Relaxed structures from a DFT study of these cases:
- tetrakis(dimethylamido)hafnium adsorbed on a full inhibitor layer of ethanol (bound by EtOH + OH* → C2H5O* + H2O; 4.1 per nm²) on amorphous TiO2 with 4.1 OH per nm²
- the reaction [C2H5O]* + Hf(NMe2)4 → NMe2* + [C2H5O]Hf(NMe2)3 (Hf(NMe2)4 = tetrakis(dimethylamido)hafnium) at a full inhibitor layer of ethanol (bound by EtOH + OH* → C2H5O* + H2O; 4.1 per nm²) on amorphous TiO2 with 4.1 OH per nm²
- tetrakis(dimethylamido)hafnium adsorbed on a full inhibitor layer of ethanol (bound by EtOH + OH* → C2H5O* + H2O; 4.1 per nm²), less one molecule per cell, on amorphous TiO2 with 4.1 OH per nm²
- the reaction O-H* + Hf(NMe2)4 → O-Hf(NMe2)3* + HNMe2 (Hf(NMe2)4 = tetrakis(dimethylamido)hafnium) at a full inhibitor layer of ethanol (bound by EtOH + OH* → C2H5O* + H2O; 4.1 per nm²), less one molecule per cell, on amorphous TiO2 with 4.1 OH per nm²
- the reaction [C2H5O]* + Hf(NMe2)4 → NMe2* + [C2H5O]Hf(NMe2)3 (Hf(NMe2)4 = tetrakis(dimethylamido)hafnium) at a full inhibitor layer of ethanol (bound by EtOH + OH* → C2H5O* + H2O; 4.1 per nm²), less one molecule per cell, on amorphous TiO2 with 4.1 OH per nm²

They can include metastable forms and reference structures, such as a clean host or a free molecule. Learned potentials proposed many of the starting structures, and made any amorphous part.

A slab (C10H27NO74Ti36), relaxed in r2SCAN+rVV10 with the first 47 atoms held:
148
Lattice="13 0 0 -6.5 11.2583 0 0 0 30" pbc="T T F"
O 7.145 3.862 6
O -3.152 5.491 6.403
O 4.19 3.112 6.476
O 3.922 0.177 6.751
Ti 8.773 4.061 6.781
O -2.293 8.465 6.923
O 9.6 2.466 7.042
Ti 5.65 3.967 7.07
Ti -2.344 6.75 7.475
Ti 3.905 1.723 7.724
O 5.365 5.664 7.66
Ti -2.189 10.043 7.885
O -0.652 6.258 7.987
Ti 9.406 1.253 8.396
O 8.118 4.448 8.43
O 4.618 8.38 8.356
O 4.009 11.092 8.418
O 5.609 2.754 8.466
O 7.615 0.843 8.588
O 2.293 1.978 8.579
O -0.467 9.516 8.633
O -3.709 9.711 8.83
Ti 5.281 6.845 9.042
O 4.681 0.531 9.054
O -3.212 6.684 9.059
O 7.301 7.459 9.077
O 1.489 4.777 9.332
O 6.505 10.214 9.357
Ti 4.756 9.804 9.48
Ti 6.247 1.338 9.596
Ti 8.244 5.801 9.605
Ti 0.101 5.889 9.558
Ti -5.105 9.102 9.731
O 9.809 2.031 9.945
O 3.756 6.204 9.909
Ti 1.299 1.832 10.098
Ti 0.307 9.35 10.187
O 2.165 9.78 10.227
O -0.526 1.768 10.281
O 6.402 5.481 10.282
O 0.693 7.411 10.531
Ti 2.87 4.807 10.566
O -1.097 5.112 10.661
O 4.293 3.589 10.766
O 5.373 8.192 10.752
O -0.17 11.157 10.923
O 1.778 0.325 10.963
O 6.79 2.585 11.067
O 8.908 5.029 11.149
Ti 10.989 1.404 11.192
O 1.803 3.073 11.332
O -1.368 8.973 11.31
O 4.402 10.714 11.268
Ti 5.8 4.269 11.449
O -4.401 8.72 11.424
Ti -2.445 4.923 11.824
Ti 2.681 10.076 11.957
O 10.691 3.044 12.148
O 1.988 5.445 12.128
O 8.805 0.712 12.164
Ti -2.853 8.584 12.3
O 4.69 5.629 12.391
Ti 1.473 7.259 12.373
Ti 5.056 7.545 12.372
O 3.143 8.165 12.417
O 0.944 9.406 12.425
O -2.466 6.753 12.513
Ti 7.502 1.836 12.643
Ti -0.728 10.431 12.64
Ti 2.181 0.127 12.726
O -2.691 10.568 12.757
O 6.805 6.998 13.002
O 11.931 1.195 13.066
Ti 1.868 3.475 13.194
O 6.326 3.929 13.319
O 6.273 0.773 13.442
O 5.481 8.973 13.54
O 2.223 1.696 13.551
O -5.548 10.346 13.579
O -2.212 4.741 13.793
O 0.521 7.038 13.801
Ti -1.456 2.967 13.874
O 0.263 3.581 13.982
Ti 7.338 8.36 14.013
Ti 5.478 10.835 13.957
O 8.376 2.623 14.117
O -3.715 8.186 14.068
O -1.046 9.254 14.091
O 3.559 10.568 14.088
Ti 4.759 4.992 14.208
O 3.239 4.059 14.268
Ti -2.943 6.419 14.358
H 7.187 0.382 14.841
O 4.329 6.696 14.778
O 8.539 5.646 14.933
Ti 7.467 4.177 15.004
Ti -0.124 8.258 15.238
O 10.775 2.423 15.404
O 7.893 0.362 15.517
O 1.577 8.851 15.536
O 12.526 0.014 15.585
O -1.582 6.728 15.608
O 5.892 4.681 15.672
O 6.838 8.066 15.716
Ti 2.82 10.124 15.711
Ti 9.041 1.905 15.806
H 0.548 5.125 15.89
H -4.994 10.851 15.879
H 1.224 2.06 16.006
Ti 5.086 7.631 16.15
H -2.569 9.843 16.187
C 0.661 0.027 16.426
O 8.171 3.263 16.517
O 4.172 9.183 16.465
H -1.863 4.935 16.595
C -1.299 5.864 16.728
C 0.186 5.585 16.81
O -0.837 8.93 16.793
C 0.984 1.439 16.869
O 9.65 0.415 17.006
H 0.756 6.501 17.008
C -2.158 9.329 17.068
H -2.788 8.442 17.235
H 3.851 5.064 17.331
H -6.045 10.627 17.279
H 0.142 1.887 17.399
H 1.852 1.425 17.533
H 0.387 4.908 17.643
H -1.659 6.369 17.629
H 11.566 0.249 17.726
N 5.009 6.743 17.8
C 10.567 0.469 18.097
H 10.828 2.613 18.085
H -1.606 11.136 18.102
C 4.362 5.513 18.183
C -2.197 10.237 18.281
H 6.11 8.368 18.539
H -3.227 10.532 18.496
H 5.09 4.78 18.556
C 10.516 1.823 18.772
H 3.786 10.935 18.798
C 5.63 7.451 18.895
H 3.621 5.695 18.975
H 9.509 2.047 19.127
H -1.794 9.727 19.157
H 6.406 6.839 19.375
H 11.194 1.838 19.628
H 4.894 7.736 19.66

A molecule (C8H23HfN3O), relaxed in r2SCAN+rVV10:
36
C8H23HfN3O
C -0.932 3.547 -0.793
C 0.215 2.865 -1.515
O 0.461 1.59 -0.997
H -1.127 4.535 -1.217
H -0.698 3.668 0.267
H -1.842 2.949 -0.875
H -0.014 2.783 -2.586
H 1.126 3.47 -1.427
Hf 0.22 -0.11 -0.102
C -1.106 -1.299 -2.475
N -0.128 -1.588 -1.445
C 0.494 -2.879 -1.63
H -1.925 -2.034 -2.477
H -1.557 -0.312 -2.319
H -0.66 -1.3 -3.481
H 1.232 -3.059 -0.847
H 1.003 -2.95 -2.603
H -0.246 -3.692 -1.593
C 3.173 -0.341 0.411
N 1.866 -0.597 0.984
C 1.956 -1.106 2.334
H 3.081 0.066 -0.601
H 3.774 -1.26 0.344
H 3.747 0.385 1.006
H 0.959 -1.273 2.746
H 2.5 -2.061 2.37
H 2.487 -0.407 2.998
C -1.356 0.955 2.16
N -1.37 -0.091 1.156
C -2.576 -0.884 1.209
H -0.43 1.54 2.101
H -2.194 1.658 2.041
H -1.411 0.542 3.178
H -2.555 -1.656 0.438
H -2.689 -1.382 2.184
H -3.476 -0.27 1.056
